Relaxed crystal structures

SrMgF4 (Cmc21), relaxed in PBE0:
{"group": "Cmc2_1", "cell": {"a": 3.94, "b": 14.581, "c": 5.638}, "sites": [["Sr", "4a", 0, 0.1591, 0], ["Mg", "4a", 0, 0.4164, 0.0544], ["F", "4a", 0, 0.0854, 0.5786], ["F", "4a", 0, 0.299, 0.2446], ["F", "4a", 0, 0.3403, 0.7683], ["F", "4a", 0, 0.466, 0.3901]]}

NaAlF4 (Cmcm), relaxed in PBE0:
{"group": "Cmcm", "cell": {"a": 3.628, "b": 15.049, "c": 5.279}, "sites": [["Na", "4c", 0, 0.3043, 0.25], ["Al", "4c", 0, 0.0843, 0.25], ["F", "4a", 0, 0, 0], ["F", "4c", 0, 0.5802, 0.25], ["F", "8f", 0, 0.1687, 0.0148]]}

NaBF4 (Cmcm), relaxed in PBE0:
{"group": "Cmcm", "cell": {"a": 6.892, "b": 6.246, "c": 6.87}, "sites": [["Na", "4c", 0, 0.6538, 0.25], ["B", "4c", 0, 0.1599, 0.25], ["F", "8f", 0, 0.2916, 0.0852], ["F", "8g", 0.1647, 0.0299, 0.25]]}

LiYF4 (I41/a), relaxed in PBE0:
{"group": "I4_1/a", "origin": 1, "cell": {"a": 5.173, "c": 10.744}, "sites": [["Li", "4a", 0, 0, 0], ["Y", "4b", 0, 0, 0.5], ["F", "16f", 0.2822, 0.164, 0.0806]]}

LiLuF4 (I41/a), relaxed in PBE0:
{"group": "I4_1/a", "origin": 1, "cell": {"a": 5.138, "c": 10.568}, "sites": [["Li", "4a", 0, 0, 0], ["Lu", "4b", 0, 0, 0.5], ["F", "16f", 0.284, 0.1665, 0.0806]]}

LiBF4 (I41/amd), relaxed in PBE0:
{"group": "I4_1/amd", "origin": 2, "cell": {"a": 6.642, "c": 5.502}, "sites": [["Li", "4a", 0, 0.75, 0.125], ["B", "4b", 0, 0.25, 0.375], ["F", "16h", 0, 0.0814, 0.2227]]}

CaBeF4 (I41/amd), relaxed in PBE0:
{"group": "I4_1/amd", "origin": 2, "cell": {"a": 6.946, "c": 6.051}, "sites": [["Ca", "4a", 0, 0.75, 0.125], ["Be", "4b", 0, 0.25, 0.375], ["F", "16h", 0, 0.075, 0.2145]]}

MgBeF4 (Cmcm), relaxed in PBE0:
{"group": "Cmcm", "cell": {"a": 5.252, "b": 7.805, "c": 6.325}, "sites": [["Mg", "4a", 0, 0, 0], ["Be", "4c", 0, 0.3519, 0.25], ["F", "8f", 0, 0.2425, 0.0522], ["F", "8g", 0.2495, 0.4681, 0.25]]}

MgBeF4 (I41/amd), relaxed in PBE0:
{"group": "I4_1/amd", "origin": 2, "cell": {"a": 6.318, "c": 5.839}, "sites": [["Mg", "4a", 0, 0.75, 0.125], ["Be", "4b", 0, 0.25, 0.375], ["F", "16h", 0, 0.0607, 0.2061]]}

LiBF4 (Cmcm), relaxed in PBE0:
{"group": "Cmcm", "cell": {"a": 6.194, "b": 7.225, "c": 6.021}, "sites": [["Li", "4c", 0, 0.591, 0.25], ["B", "4c", 0, 0.1973, 0.25], ["F", "8f", 0, 0.3149, 0.0634], ["F", "8g", 0.1834, 0.0875, 0.25]]}
